Relaxed point defects in WTeSe (P-6m2)

Each is one defect in a periodic cell, named by the atoms that it adds and removes. Nearby atoms may have rearranged, and its site needn't be the most stable one. Unless it was free, the lattice is the bulk crystal's, which may come from another functional.

One interstitial Se atom (Se19Te18W18, charge -2), loosely relaxed in r2SCAN+rVV10:
55
Lattice="10.2366 0 0 5.1183 8.8652 0 0 0 13.7053" pbc="T T T"
Te 3.491 2.008 1.637
Te 10.169 2.01 1.63
Te 6.833 7.797 1.634
Te 6.838 1.998 1.668
Te 5.154 4.912 1.668
Te 8.519 4.914 1.667
Te 11.949 4.904 1.71
Te 10.231 7.883 1.707
Te 13.655 7.877 1.697
Se 1.709 0.983 3.557
Se 8.543 2.95 5.366
Se 5.108 2.954 5.364
Se 11.944 3.006 5.429
Se 6.823 5.932 5.363
Se 10.252 5.924 5.4
Se 13.624 5.927 5.404
Se 8.578 8.846 5.43
Se 11.937 8.843 5.406
Se 15.302 8.841 5.428
W 3.423 1.978 7.019
W 6.828 1.977 6.986
W 10.235 1.97 7.019
W 5.12 4.935 6.982
W 8.533 4.932 6.985
W 6.824 7.892 7.016
W 11.935 4.959 7.073
W 10.257 7.865 7.078
W 13.631 7.878 7.076
Se 3.405 0.006 8.647
Se 1.704 2.954 8.642
Se 5.135 2.972 8.608
Se 8.518 2.966 8.61
Se 6.823 5.906 8.605
Se 0.006 0.005 8.653
Se 6.82 0.033 8.658
Se 3.432 5.899 8.655
Se 10.207 5.896 8.659
Te 6.831 1.948 11.645
Te 5.111 4.931 11.647
Te 8.562 4.94 11.643
Te 3.421 1.966 11.71
Te 10.246 1.963 11.715
Te 11.953 4.923 11.733
Te 6.831 7.882 11.714
Te 10.253 7.871 11.726
Te 13.633 7.865 11.749
W 5.17 2.975 13.475
W 8.484 2.986 13.466
W 6.834 5.845 13.468
W 8.534 8.858 13.549
W 6.807 0.012 13.566
W 1.709 2.941 13.551
W 3.421 5.873 13.567
W 10.231 5.893 13.562
W 5.116 8.853 13.554

One interstitial Se atom (Se19Te18W18, charge -1, atomic moments summing to 0.8 μB), relaxed in r2SCAN+rVV10:
55
Lattice="10.2366 0 0 5.1183 8.8652 0 0 0 13.7053" pbc="T T T"
Te 3.58 1.988 1.633
Te 10.286 1.961 1.637
Te 6.915 7.754 1.627
Te 6.905 1.975 1.679
Te 5.217 4.896 1.674
Te 8.593 4.894 1.697
Te 12.02 4.891 1.717
Te 10.303 7.861 1.707
Te 13.723 7.857 1.716
Se 1.647 1.002 3.546
Se 3.353 0.025 5.407
Se 5.046 2.976 5.355
Se 8.479 2.969 5.361
Se 11.859 3.058 5.437
Se 6.757 5.944 5.354
Se 10.188 5.941 5.384
Se 13.562 5.942 5.402
Se 11.876 8.864 5.39
Se 15.2 8.854 5.446
W 3.345 2.017 7.003
W 6.762 1.993 6.978
W 10.165 1.995 7.022
W 5.061 4.95 6.98
W 8.47 4.955 6.977
W 6.741 7.905 7.003
W 10.179 7.893 7.034
W 11.87 4.991 7.069
W 13.548 7.887 7.073
Se 3.332 0.031 8.616
Se 6.733 0.045 8.646
Se 10.166 0.019 8.648
Se 5.067 2.983 8.601
Se 8.452 2.987 8.606
Se 11.873 2.985 8.642
Se 6.764 5.925 8.598
Se 10.141 5.939 8.645
Se 13.613 5.912 8.66
Te 3.497 1.948 11.704
Te 6.913 1.932 11.672
Te 10.319 1.939 11.74
Te 5.174 4.917 11.659
Te 8.633 4.904 11.657
Te 12.016 4.903 11.731
Te 13.702 7.848 11.732
Te 6.902 7.852 11.72
Te 10.319 7.851 11.737
W 5.234 2.956 13.486
W 8.566 2.97 13.503
W 6.912 5.812 13.482
W 1.805 2.929 13.556
W 3.48 5.871 13.569
W 10.296 5.861 13.573
W 5.181 8.806 13.56
W 8.602 8.845 13.552
W 12.008 8.849 13.574

One interstitial Te atom (Se18Te19W18, charge -2), loosely relaxed in r2SCAN+rVV10:
55
Lattice="10.2366 0 0 5.1183 8.8652 0 0 0 13.7053" pbc="T T T"
Te 3.505 2.015 1.542
Te 10.144 2.017 1.54
Te 6.829 7.77 1.547
Te 6.838 1.999 1.637
Te 5.156 4.909 1.633
Te 8.515 4.911 1.628
Te 11.946 4.894 1.677
Te 10.223 7.882 1.67
Te 13.658 7.875 1.66
Te 1.709 0.986 3.575
Se 8.552 2.948 5.404
Se 5.105 2.953 5.402
Se 6.828 5.943 5.4
Se 10.259 5.928 5.443
Se 13.623 5.932 5.445
Se 11.937 8.841 5.449
Se 11.948 3.034 5.511
Se 8.604 8.837 5.509
Se 15.284 8.832 5.507
W 6.831 1.979 7.022
W 5.123 4.94 7.017
W 8.535 4.934 7.021
W 3.434 1.982 7.081
W 10.229 1.975 7.081
W 11.937 4.98 7.13
W 6.828 7.886 7.076
W 10.274 7.855 7.138
W 13.618 7.872 7.132
Se 5.145 2.98 8.649
Se 6.826 5.901 8.646
Se 0 0.001 8.704
Se 3.416 0.003 8.701
Se 6.825 0.042 8.707
Se 8.514 2.973 8.653
Se 11.944 2.965 8.694
Se 3.443 5.901 8.703
Se 10.204 5.892 8.71
Te 6.828 1.942 11.596
Te 5.105 4.93 11.602
Te 8.566 4.942 11.596
Te 3.427 1.971 11.663
Te 10.232 1.965 11.662
Te 11.948 4.928 11.679
Te 6.828 7.869 11.66
Te 10.256 7.866 11.681
Te 13.618 7.855 11.697
W 5.191 2.984 13.424
W 8.461 2.995 13.411
W 6.833 5.823 13.414
W 6.803 0.015 13.529
W 11.939 2.956 13.487
W 3.415 5.865 13.528
W 10.233 5.889 13.524
W 8.54 8.847 13.486
W 15.338 8.843 13.489

One interstitial Te atom (Se18Te19W18, charge -1, atomic moments summing to 0.8 μB), relaxed in r2SCAN+rVV10:
55
Lattice="10.2366 0 0 5.1183 8.8652 0 0 0 13.7053" pbc="T T T"
Te 10.244 1.979 1.538
Te 6.906 7.73 1.546
Te 3.59 1.996 1.551
Te 6.894 1.979 1.644
Te 5.212 4.895 1.636
Te 8.579 4.894 1.655
Te 12.009 4.886 1.681
Te 10.287 7.863 1.67
Te 13.715 7.857 1.676
Te 1.662 0.992 3.574
Se 5.052 2.975 5.392
Se 8.495 2.967 5.399
Se 10.202 5.943 5.426
Se 13.568 5.944 5.445
Se 6.767 5.953 5.391
Se 11.884 8.859 5.432
Se 3.389 0.012 5.488
Se 11.869 3.078 5.509
Se 15.19 8.844 5.522
W 6.773 1.993 7.012
W 5.074 4.952 7.015
W 8.479 4.957 7.011
W 3.363 2.025 7.061
W 10.169 1.997 7.08
W 11.878 5.005 7.126
W 6.75 7.897 7.061
W 10.204 7.881 7.092
W 13.543 7.88 7.13
Se 5.089 2.989 8.641
Se 8.454 2.992 8.643
Se 6.776 5.92 8.642
Se 3.348 0.029 8.663
Se 10.171 0.014 8.701
Se 6.743 0.054 8.692
Se 11.884 2.99 8.693
Se 10.146 5.934 8.692
Se 13.63 5.908 8.705
Te 6.9 1.928 11.616
Te 5.157 4.919 11.607
Te 8.627 4.909 11.604
Te 10.304 1.941 11.698
Te 3.492 1.954 11.658
Te 12.006 4.91 11.693
Te 6.891 7.843 11.665
Te 10.315 7.847 11.695
Te 13.682 7.842 11.697
W 5.245 2.968 13.43
W 8.533 2.981 13.448
W 6.901 5.793 13.423
W 1.799 2.941 13.501
W 3.471 5.864 13.534
W 10.286 5.864 13.535
W 5.165 8.795 13.503
W 8.599 8.839 13.492
W 11.991 8.855 13.537

One interstitial W atom (Se18Te18W19, charge +4, atomic moments summing to 2 μB), loosely relaxed in r2SCAN+rVV10:
55
Lattice="10.2366 0 0 5.1183 8.8652 0 0 0 13.7053" pbc="T T T"
Te 3.407 1.965 1.738
Te 10.263 1.954 1.733
Te 6.83 7.898 1.746
Te 6.836 1.964 1.843
Te 8.547 4.932 1.844
Te 11.97 4.952 1.822
Te 10.271 7.881 1.814
Te 5.126 4.93 1.867
Te 13.658 7.876 1.865
W 1.702 0.988 3.647
Se 10.223 5.904 5.234
Se 13.641 5.908 5.246
Se 11.934 8.863 5.248
Se 5.115 2.955 5.259
Se 8.516 2.953 5.256
Se 11.932 2.958 5.292
Se 6.816 5.899 5.256
Se 8.527 8.858 5.292
Se 15.349 8.862 5.299
W 3.428 1.982 6.905
W 6.82 1.967 6.878
W 10.209 1.987 6.908
W 5.109 4.928 6.877
W 8.531 4.926 6.874
W 11.931 4.957 6.868
W 6.825 7.853 6.906
W 10.256 7.858 6.868
W 13.617 7.865 6.87
Se 5.121 2.96 8.512
Se 8.511 2.96 8.512
Se 11.934 2.973 8.505
Se 6.82 5.893 8.51
Se 10.236 5.91 8.503
Se 13.63 5.91 8.499
Se 8.542 8.851 8.505
Se 11.932 8.853 8.5
Se 15.332 8.853 8.501
Te 3.44 1.987 11.836
Te 6.838 1.979 11.82
Te 10.223 1.98 11.847
Te 5.142 4.927 11.803
Te 8.532 4.927 11.837
Te 11.969 4.965 11.804
Te 6.829 7.856 11.842
Te 10.279 7.876 11.813
Te 13.649 7.871 11.758
W 11.946 3.02 13.639
W 8.581 8.83 13.64
W 15.266 8.8 13.64
W 6.878 0 13.675
W 5.161 2.987 13.685
W 8.486 2.963 13.687
W 3.463 5.932 13.677
W 6.804 5.858 13.689
W 10.245 5.906 13.679

One interstitial W atom (Se18Te18W19, charge +2), loosely relaxed in r2SCAN+rVV10:
55
Lattice="10.2366 0 0 5.1183 8.8652 0 0 0 13.7053" pbc="T T T"
W 1.676 0.958 0.015
W 5.158 2.995 0.016
W 8.501 3.066 0.014
W 11.918 3.41 0.017
W 6.891 5.834 0.016
W 10.253 5.926 0.016
W 13.55 5.99 0.017
W 8.916 8.607 0.014
W 14.933 8.605 0.014
W 11.96 8.715 0.013
Te 6.84 1.936 1.813
Te 3.456 2 1.825
Te 10.176 2.016 1.849
Te 5.099 4.96 1.837
Te 8.565 4.952 1.934
Te 6.831 7.808 1.861
Te 11.94 5.032 2.044
Te 10.319 7.832 2.052
Te 13.584 7.844 2.085
Se 0.001 0.003 5.247
Se 3.408 0.003 5.245
Se 1.705 2.951 5.246
Se 5.118 2.954 5.239
Se 8.527 2.953 5.243
Se 6.821 5.907 5.243
Se 6.823 0.006 5.255
Se 3.415 5.905 5.254
Se 10.231 5.906 5.256
W 3.417 1.974 6.866
W 6.823 1.98 6.866
W 10.237 1.975 6.867
W 5.124 4.921 6.866
W 8.525 4.923 6.866
W 11.945 4.922 6.867
W 6.827 7.88 6.865
W 10.234 7.885 6.866
W 13.654 7.884 6.866
Se 0.003 0.001 8.486
Se 3.408 0.002 8.486
Se 6.822 0.005 8.479
Se 1.706 2.95 8.488
Se 5.117 2.955 8.493
Se 8.526 2.954 8.491
Se 3.416 5.905 8.478
Se 6.821 5.908 8.488
Se 10.231 5.907 8.477
Te 13.584 7.843 11.648
Te 11.939 5.031 11.695
Te 10.319 7.832 11.682
Te 8.565 4.953 11.803
Te 6.839 1.938 11.92
Te 3.454 2.003 11.911
Te 10.178 2.015 11.884
Te 5.098 4.961 11.902
Te 6.831 7.808 11.875

One interstitial W atom (Se18Te18W19, charge +3, atomic moments summing to 2.8 μB), relaxed in r2SCAN+rVV10:
55
Lattice="10.2366 0 0 5.1183 8.8652 0 0 0 13.7053" pbc="T T T"
Te 3.406 1.962 1.735
Te 10.248 1.962 1.746
Te 6.831 1.972 1.808
Te 5.127 4.924 1.811
Te 8.543 4.929 1.833
Te 11.951 4.939 1.803
Te 6.83 7.886 1.756
Te 10.255 7.876 1.802
Te 13.654 7.879 1.802
W 1.712 0.99 3.621
Se 10.228 5.906 5.246
Se 0.011 0.005 5.315
Se 3.402 0.007 5.315
Se 6.82 0.001 5.258
Se 1.706 2.945 5.312
Se 5.116 2.955 5.276
Se 8.524 2.954 5.272
Se 6.821 5.905 5.272
Se 13.647 5.909 5.255
W 3.435 1.986 6.932
W 6.825 1.968 6.892
W 10.216 1.989 6.927
W 5.113 4.93 6.892
W 8.535 4.928 6.889
W 11.938 4.957 6.88
W 6.829 7.855 6.929
W 10.26 7.861 6.881
W 13.623 7.867 6.881
Se 5.133 2.965 8.532
Se 8.513 2.963 8.528
Se 11.939 2.98 8.524
Se 6.823 5.891 8.528
Se 10.243 5.912 8.514
Se 13.633 5.914 8.513
Se 8.55 8.851 8.525
Se 11.939 8.853 8.513
Se 15.332 8.853 8.519
Te 3.427 1.975 11.813
Te 6.834 1.98 11.815
Te 10.229 1.979 11.81
Te 5.136 4.925 11.815
Te 8.533 4.926 11.81
Te 11.951 4.949 11.803
Te 6.832 7.865 11.805
Te 10.262 7.872 11.802
Te 13.647 7.876 11.796
W 11.937 2.99 13.629
W 8.56 8.832 13.63
W 15.329 8.838 13.629
W 6.831 -0.001 13.661
W 5.136 2.96 13.66
W 8.512 2.972 13.664
W 3.423 5.908 13.662
W 6.833 5.881 13.664
W 10.227 5.9 13.666

Se in place of one W atom (Se19Te18W17, charge +2), relaxed in r2SCAN+rVV10:
54
Lattice="10.2366 0 0 5.1183 8.8652 0 0 0 13.7053" pbc="T T T"
W 8.38 3.142 0.033
W 11.883 3.059 0.049
W 6.904 5.681 0.031
W 8.607 8.765 0.044
Se 0.774 0.461 0.214
Te 13.75 7.936 1.399
Te 6.795 1.925 1.831
Te 5.064 4.911 1.833
Te 3.375 1.947 1.855
Te 11.939 4.988 1.907
Te 10.285 7.853 1.916
Te 10.115 2.21 2.026
Te 8.581 4.966 2.017
Te 6.961 7.666 2.009
Se 3.411 0.003 5.225
Se 1.707 2.957 5.224
Se 5.115 2.956 5.222
Se 8.524 2.953 5.232
Se 6.814 5.907 5.231
Se 10.24 5.916 5.231
Se 13.648 5.921 5.223
Se 11.949 8.862 5.225
Se 15.348 8.863 5.221
W 3.414 1.974 6.843
W 6.821 1.972 6.844
W 10.241 1.969 6.843
W 5.113 4.926 6.846
W 8.532 4.93 6.842
W 11.951 4.928 6.845
W 6.821 7.888 6.842
W 10.24 7.889 6.846
W 13.654 7.886 6.853
Se 0.002 0.002 8.473
Se 3.405 0.002 8.465
Se 6.823 0.002 8.471
Se 1.707 2.951 8.465
Se 5.112 2.952 8.468
Se 8.528 2.954 8.461
Se 6.821 5.912 8.461
Se 10.237 5.911 8.459
Se 13.648 5.911 8.471
Te 8.544 4.942 11.745
Te 11.866 4.885 11.749
Te 10.17 7.843 11.732
Te 6.801 1.98 11.835
Te 5.115 4.89 11.829
Te 13.55 7.814 11.806
Te 3.338 1.932 11.92
Te 10.092 2.062 11.883
Te 6.822 7.721 11.892
W 6.644 0.002 13.628
W 3.332 5.743 13.625
W 5.123 2.951 13.695
W 10.21 5.907 13.699

Te in place of one W atom (Se18Te19W17, charge +2, atomic moments summing to 1.5 μB), relaxed in r2SCAN+rVV10:
54
Lattice="10.2366 0 0 5.1183 8.8652 0 0 0 13.7053" pbc="T T T"
W 3.344 5.758 -0.001
Te 13.581 7.832 1.748
Te 3.372 1.947 1.792
Te 6.817 1.958 1.85
Te 5.107 4.909 1.854
Te 11.921 4.954 1.937
Te 10.246 7.856 1.946
Te 10.124 2.206 1.982
Te 8.569 4.957 1.978
Te 6.96 7.668 1.97
Se 3.404 0 5.23
Se 8.519 2.949 5.236
Se 5.107 2.95 5.225
Se 11.937 2.951 5.229
Se 6.81 5.905 5.236
Se 10.23 5.91 5.235
Se 13.642 5.913 5.226
Se 11.939 8.86 5.227
Se 15.347 8.863 5.223
W 3.408 1.971 6.849
W 6.813 1.967 6.849
W 10.234 1.967 6.849
W 8.525 4.926 6.849
W 11.942 4.926 6.848
W 6.816 7.885 6.85
W 13.648 7.884 6.849
W 5.107 4.921 6.85
W 10.233 7.886 6.85
Se 3.403 0 8.47
Se 5.107 2.95 8.474
Se 8.517 2.95 8.462
Se 11.937 2.952 8.469
Se 6.811 5.907 8.463
Se 10.23 5.909 8.463
Se 13.641 5.913 8.472
Se 11.94 8.861 8.473
Se 15.347 8.863 8.476
Te 10.125 2.211 11.722
Te 8.568 4.958 11.721
Te 6.956 7.669 11.725
Te 6.817 1.959 11.849
Te 5.106 4.91 11.847
Te 11.92 4.956 11.765
Te 10.246 7.858 11.752
Te 3.371 1.949 11.908
Te 13.583 7.83 11.953
W 6.668 0 13.702
Te 0.594 0.359 13.702
W 5.159 2.972 13.703
W 11.89 3.088 13.704
W 8.385 3.15 13.704
W 6.913 5.681 13.702
W 10.23 5.92 13.703
W 8.626 8.755 13.701

Te in place of one W atom (Se18Te19W17, charge -2), relaxed in r2SCAN+rVV10:
54
Lattice="10.2366 0 0 5.1183 8.8652 0 0 0 13.7053" pbc="T T T"
W 8.528 2.954 0.001
W 11.933 2.954 0.001
W 6.82 5.916 0
W 10.234 5.919 0
W 13.644 5.912 0.001
W 8.532 8.853 0.001
W 11.936 8.856 0
Te 3.415 1.971 1.84
Te 6.824 1.972 1.84
Te 5.122 4.931 1.845
Te 8.534 4.935 1.844
Te 11.943 4.932 1.846
Te 10.238 1.972 1.852
Te 6.827 7.887 1.852
Te 10.242 7.884 1.859
Te 13.654 7.887 1.852
Se 1.939 3.046 5.11
Se 8.291 3.039 5.124
Se 5.098 2.986 5.154
Se 3.429 5.907 5.199
Se 6.805 5.919 5.235
Se 10.226 5.899 5.241
Se 5.124 8.762 5.219
Se 8.531 8.846 5.242
Se 11.956 8.863 5.241
W 3.554 1.968 6.855
W 6.679 1.995 6.852
Te 10.24 2.39 6.855
W 5.108 4.908 6.852
W 8.468 4.933 6.852
W 12.012 4.976 6.85
W 6.829 7.843 6.855
W 13.647 7.809 6.854
W 10.249 7.882 6.854
Se 3.429 5.903 8.505
Se 6.805 5.916 8.47
Se 10.227 5.897 8.461
Se 5.123 8.755 8.493
Se 8.533 8.845 8.468
Se 11.957 8.864 8.464
Se 1.942 3.048 8.595
Se 5.102 2.984 8.551
Se 8.29 3.039 8.582
Te 10.241 7.885 11.847
Te 3.411 1.971 11.863
Te 6.827 1.973 11.862
Te 10.238 1.975 11.853
Te 5.12 4.936 11.859
Te 8.534 4.935 11.862
Te 11.943 4.933 11.862
Te 6.83 7.888 11.852
Te 13.653 7.886 11.855
W 5.113 2.955 13.702
W 5.116 8.862 13.703

Te in place of one W atom (Se18Te19W17, charge +1, atomic moments summing to 2.3 μB), relaxed in r2SCAN+rVV10:
54
Lattice="10.2366 0 0 5.1183 8.8652 0 0 0 13.7053" pbc="T T T"
W 3.333 5.755 -0.001
Te 3.354 1.932 1.826
Te 6.826 1.955 1.807
Te 5.104 4.892 1.833
Te 13.551 7.809 1.781
Te 11.914 4.949 1.933
Te 8.557 4.96 1.925
Te 6.951 7.711 1.948
Te 10.157 2.197 2.004
Te 10.242 7.855 1.968
Se 3.411 0.003 5.231
Se 6.828 0 5.227
Se 10.235 0.002 5.223
Se 1.707 2.956 5.23
Se 5.116 2.955 5.222
Se 8.525 2.955 5.233
Se 6.817 5.908 5.232
Se 10.236 5.913 5.233
Se 13.65 5.915 5.226
W 3.417 1.975 6.849
W 6.82 1.972 6.848
W 8.53 4.931 6.849
W 11.949 4.931 6.848
W 6.823 7.887 6.849
W 13.654 7.886 6.85
W 10.239 1.972 6.85
W 5.116 4.924 6.851
W 10.241 7.888 6.851
Se 3.409 0.003 8.47
Se 6.828 0.001 8.474
Se 10.235 0.002 8.476
Se 1.709 2.957 8.467
Se 5.116 2.954 8.477
Se 8.522 2.956 8.466
Se 6.819 5.911 8.467
Se 10.237 5.911 8.466
Se 13.649 5.915 8.473
Te 10.159 2.202 11.699
Te 6.947 7.712 11.748
Te 10.242 7.856 11.731
Te 8.557 4.962 11.776
Te 11.913 4.951 11.769
Te 3.353 1.933 11.873
Te 6.826 1.955 11.89
Te 5.103 4.893 11.867
Te 13.553 7.808 11.92
Te 0.467 0.333 13.703
W 5.082 2.925 13.702
W 8.483 3.107 13.703
W 11.912 3.056 13.704
W 6.888 5.763 13.702
W 10.238 5.947 13.703
W 8.65 8.785 13.701
W 11.765 8.827 13.701

Te in place of one W atom (Se18Te19W17, charge -1, atomic moments summing to 0.8 μB), loosely relaxed in r2SCAN+rVV10:
54
Lattice="10.2366 0 0 5.1183 8.8652 0 0 0 13.7053" pbc="T T T"
W 5.113 2.957 -0.001
W 8.528 2.955 0
W 11.935 2.955 0
W 6.819 5.916 -0.001
W 10.233 5.918 0
W 13.644 5.913 0.001
W 8.529 8.858 0.001
W 11.938 8.859 0.001
W 15.352 8.864 -0.001
Te 3.414 1.974 1.839
Te 6.825 1.975 1.839
Te 10.239 1.975 1.849
Te 5.121 4.934 1.843
Te 8.534 4.936 1.84
Te 11.944 4.934 1.843
Te 6.827 7.888 1.85
Te 13.654 7.888 1.849
Te 10.24 7.887 1.853
Se 1.933 3.036 5.13
Se 8.289 3.046 5.12
Se 5.11 2.983 5.172
Se 3.427 5.898 5.191
Se 6.808 5.904 5.231
Se 10.231 5.902 5.237
Se 5.126 8.757 5.237
Se 8.525 8.845 5.247
Se 11.959 8.863 5.242
W 3.544 1.976 6.853
W 6.709 1.993 6.853
Te 10.215 2.417 6.852
W 5.105 4.915 6.853
W 8.479 4.937 6.852
W 12.007 4.979 6.851
W 6.809 7.825 6.853
W 13.654 7.797 6.854
W 10.252 7.88 6.853
Se 5.111 2.982 8.534
Se 3.427 5.896 8.514
Se 6.808 5.903 8.475
Se 10.232 5.901 8.467
Se 5.126 8.753 8.472
Se 8.525 8.844 8.46
Se 11.959 8.863 8.464
Se 1.934 3.036 8.574
Se 8.29 3.045 8.586
Te 3.414 1.974 11.865
Te 6.826 1.975 11.865
Te 10.239 1.976 11.855
Te 5.12 4.935 11.862
Te 8.534 4.936 11.864
Te 11.944 4.935 11.863
Te 6.828 7.889 11.856
Te 10.24 7.888 11.854
Te 13.652 7.888 11.858

W in place of one Se atom (Se17Te18W19, charge +2), relaxed in r2SCAN+rVV10:
54
Lattice="10.2366 0 0 5.1183 8.8652 0 0 0 13.7053" pbc="T T T"
W 5.118 8.864 0.048
W 3.4 0.001 0.07
W 6.83 0.003 0.071
W 1.704 2.949 0.069
W 5.113 2.95 0.06
W 8.523 2.94 0.068
W 3.414 5.914 0.072
W 6.808 5.915 0.068
W 10.237 5.906 0.067
Te 3.418 1.976 1.902
Te 6.821 1.977 1.906
Te 10.241 1.955 1.914
Te 5.12 4.923 1.903
Te 8.531 4.928 1.897
Te 11.947 4.93 1.905
Te 6.809 7.897 1.916
Te 10.24 7.885 1.9
Te 13.677 7.9 1.915
Se 3.417 0 5.132
Se 6.824 0.007 5.136
Se 1.721 2.942 5.13
Se 5.118 2.943 5.101
Se 8.512 2.93 5.13
Se 3.433 5.889 5.135
Se 6.802 5.891 5.131
Se 10.235 5.898 5.133
W 5.114 8.857 5.074
W 10.234 1.891 6.719
W 6.752 7.907 6.717
W 13.736 7.918 6.725
W 3.451 1.981 6.75
W 6.79 1.985 6.757
W 5.124 4.871 6.759
W 8.536 4.919 6.759
W 11.945 4.92 6.762
W 10.241 7.87 6.764
Se 3.407 0.015 8.36
Se 6.828 0.017 8.366
Se 1.729 2.928 8.362
Se 5.117 2.943 8.409
Se 8.506 2.935 8.37
Se 3.438 5.885 8.367
Se 6.805 5.88 8.37
Se 10.232 5.894 8.385
Se 5.123 8.861 8.467
Te 3.411 1.972 11.923
Te 6.829 1.972 11.921
Te 10.242 1.981 11.922
Te 5.119 4.931 11.924
Te 8.528 4.928 11.934
Te 11.951 4.929 11.928
Te 6.833 7.883 11.918
Te 10.242 7.887 11.932
Te 13.65 7.884 11.922

W in place of one Se atom (Se17Te18W19, charge -2, atomic moments summing to 1.6 μB), relaxed in r2SCAN+rVV10:
54
Lattice="10.2366 0 0 5.1183 8.8652 0 0 0 13.7053" pbc="T T T"
W 5.149 2.936 0.007
W 8.566 2.917 0.009
W 6.839 5.894 0.006
W 10.261 5.896 0.004
W 8.554 8.828 0.007
W 11.962 8.834 0.008
W 5.144 8.852 0.002
Te 3.441 1.952 1.84
Te 8.56 4.908 1.844
Te 11.972 4.909 1.843
Te 6.856 1.949 1.853
Te 10.275 1.945 1.868
Te 5.146 4.908 1.851
Te 6.845 7.868 1.86
Te 10.264 7.86 1.859
Te 13.69 7.862 1.856
Se 3.344 0.032 5.147
Se 8.565 2.902 5.145
Se 6.77 5.939 5.141
Se 11.973 8.836 5.124
Se 1.77 2.998 5.156
Se 5.105 2.961 5.164
Se 3.411 5.831 5.157
Se 10.266 5.873 5.213
W 9.612 0.39 5.552
W 6.802 1.964 6.745
W 6.707 7.942 6.686
W 3.402 2.01 6.805
W 5.094 4.914 6.802
W 8.499 4.92 6.78
W 10.227 7.889 6.777
W 10.426 2.237 6.917
W 12.034 4.877 6.858
W 13.529 7.619 6.888
Se 10.139 0.056 8.304
Se 6.765 -0.001 8.416
Se 5.155 2.933 8.404
Se 8.483 2.981 8.411
Se 10.218 5.9 8.385
Se 6.809 5.979 8.363
Se 8.457 8.842 8.353
Se 1.872 2.991 8.606
Se 3.467 5.775 8.585
Te 10.267 1.951 11.849
Te 3.45 1.947 11.873
Te 6.858 1.949 11.87
Te 5.155 4.904 11.859
Te 8.557 4.906 11.87
Te 11.968 4.911 11.863
Te 6.851 7.866 11.856
Te 10.264 7.864 11.855
Te 13.681 7.865 11.863
W 1.721 2.931 13.702
W 3.441 5.882 13.702

W in place of one Se atom (Se17Te18W19, charge +1, atomic moments summing to 0.9 μB), relaxed in r2SCAN+rVV10:
54
Lattice="10.2366 0 0 5.1183 8.8652 0 0 0 13.7053" pbc="T T T"
W 5.119 8.862 0.039
W 6.828 0 0.063
W 1.704 2.949 0.063
W 5.113 2.948 0.056
W 8.523 2.942 0.061
W 3.413 5.91 0.064
W 6.811 5.912 0.061
W 10.237 5.905 0.059
W 8.522 8.863 0.064
Te 3.417 1.974 1.898
Te 6.823 1.974 1.9
Te 10.24 1.953 1.903
Te 5.12 4.922 1.898
Te 8.532 4.928 1.894
Te 11.946 4.929 1.9
Te 6.81 7.893 1.905
Te 10.241 7.882 1.897
Te 13.675 7.896 1.903
W 0.014 0.01 5.036
Se 6.838 0.016 5.146
Se 1.712 2.941 5.143
Se 5.112 2.943 5.114
Se 8.514 2.92 5.14
Se 3.446 5.9 5.146
Se 6.795 5.902 5.142
Se 10.234 5.899 5.147
Se 8.53 8.861 5.143
W 10.223 1.887 6.741
W 6.743 7.901 6.737
W 13.762 7.935 6.718
W 3.443 1.977 6.757
W 6.788 1.984 6.762
W 5.123 4.873 6.763
W 8.532 4.917 6.766
W 11.954 4.925 6.774
W 10.248 7.878 6.776
Se 3.403 0.007 8.363
Se 6.823 0.009 8.366
Se 1.719 2.929 8.366
Se 5.112 2.942 8.417
Se 8.507 2.94 8.384
Se 3.428 5.89 8.368
Se 6.812 5.885 8.385
Se 10.233 5.896 8.387
Se 5.115 8.856 8.471
Te 3.411 1.971 11.918
Te 6.828 1.972 11.916
Te 10.241 1.98 11.915
Te 5.119 4.93 11.918
Te 8.53 4.927 11.925
Te 11.95 4.928 11.92
Te 6.834 7.881 11.912
Te 10.241 7.886 11.924
Te 13.649 7.882 11.915

W in place of one Se atom (Se17Te18W19, charge -1, atomic moments summing to 0.8 μB), relaxed in r2SCAN+rVV10:
54
Lattice="10.2366 0 0 5.1183 8.8652 0 0 0 13.7053" pbc="T T T"
W 5.148 2.935 0.007
W 8.564 2.921 0.007
W 6.839 5.892 0.004
W 10.261 5.894 0.003
W 8.553 8.831 0.005
W 11.962 8.835 0.007
Te 6.857 1.949 1.849
Te 3.441 1.953 1.84
Te 8.559 4.909 1.843
Te 11.973 4.91 1.842
Te 13.69 7.861 1.846
Te 10.274 1.945 1.857
Te 5.148 4.907 1.85
Te 6.845 7.868 1.851
Te 10.263 7.861 1.854
Se 8.56 2.917 5.133
Se 6.773 5.939 5.148
Se 11.96 8.822 5.116
Se 3.342 0.032 5.154
Se 1.771 2.999 5.169
Se 5.122 2.953 5.157
Se 3.41 5.831 5.177
Se 10.261 5.885 5.192
W 9.596 0.405 5.543
W 6.818 1.947 6.744
W 6.702 7.942 6.705
W 3.423 2.011 6.806
W 5.116 4.897 6.803
W 8.525 4.928 6.779
W 10.221 7.872 6.779
W 10.412 2.224 6.915
W 11.994 4.894 6.861
W 13.523 7.642 6.891
Se 10.142 0.053 8.328
Se 5.173 2.923 8.41
Se 8.483 2.985 8.412
Se 10.208 5.91 8.408
Se 6.82 5.97 8.367
Se 8.46 8.845 8.359
Se 11.876 8.86 8.425
Se 1.869 2.991 8.594
Se 3.464 5.774 8.571
Te 10.267 1.954 11.849
Te 3.448 1.949 11.87
Te 6.858 1.95 11.868
Te 5.155 4.903 11.858
Te 8.557 4.908 11.868
Te 11.968 4.911 11.863
Te 6.853 7.865 11.855
Te 10.264 7.865 11.856
Te 13.678 7.863 11.861
W 1.722 2.931 13.703
W 3.441 5.881 13.702
W 5.143 8.85 13.701
